Crystal record: BaSrIn2Sn2H2 (Pm)

This crystal was modelled from SrInGeH (P3m1; itself a constructed crystal) by replacing Ge by Sn, then making a 1 + 1 superlattice of Sr and Ba (11-20) planes (on the ordered crystal's own axes).

How was it computed?
We optimised the atoms and lattice with plane-wave HSE06 in VASP, keeping the symmetry. For comparison we relaxed it with r2SCAN (VASP) and the machine-learned potential SevenNet-l3i5.

Computing times, on virtual CPUs of a shared Intel Xeon server
Method | k-points | One run
HSE06 (VASP) | 3×3×2 | not given
r2SCAN (VASP) | 5×5×3 | not given
r2SCAN+D3(BJ) (GPAW) | 5×5×3 | 5.3 min on 2 CPUs
TASK (GPAW) | 5×5×3 | 3.8 min on 2 CPUs
SevenNet-l3i5 | n/a | under 1 s on 1 CPU
One run is the wall time to compute the 8-atom cell from scratch, at fixed geometry with those k-points, plus any analysis of its bands, orbitals and charges, which differs between methods. Semilocal runs correct the energies, forces and stresses of HSE06 (VASP) for a coarse k-mesh, and a single run's time leaves them out.

The HSE06 k-mesh is coarse, which can put its gap about 0.05 eV off.

What does the calculation predict?
Method | Band gap (eV) | Formation energy (eV/atom) | Volume per atom (Å³) | Bulk modulus (GPa)
HSE06 | 0.73 | −0.481 | 25.83 | n/a
r2SCAN | 0.60 | −0.540 | 25.81 | n/a
SevenNet-l3i5 | n/a | −0.436 | 26.76 | 32

In HSE06 the gap is indirect. All-electron PBEsol in the program FLEUR disagrees on the band gap, giving 0.32 eV. PBEsol+D3(BJ) in the program GPAW disagrees on the band gap, giving 0.32 eV.

What is known of its stability?
At 0 K, SevenNet-l3i5 finds no imaginary vibration in a supercell of 64 atoms.

Where are the atoms?
data_BaSrIn2Sn2H2
_symmetry_space_group_name_H-M 'Pm'
_symmetry_Int_Tables_number 6
_cell_length_a 5.359
_cell_length_b 4.725
_cell_length_c 8.162
_cell_angle_alpha 90
_cell_angle_beta 90.17
_cell_angle_gamma 90
loop_
_atom_site_label
_atom_site_fract_x
_atom_site_fract_y
_atom_site_fract_z
H1 0.0845 0 0.6577
H2 0.1015 0.5 0.1765
Sn1 0.6053 0 0.3363
Sn2 0.5851 0.5 0.8298
Ba1 0.0217 0 0.9997
Sr1 0.0195 0.5 0.5005
In1 0.4433 0 0.6631
In2 0.4616 0.5 0.1696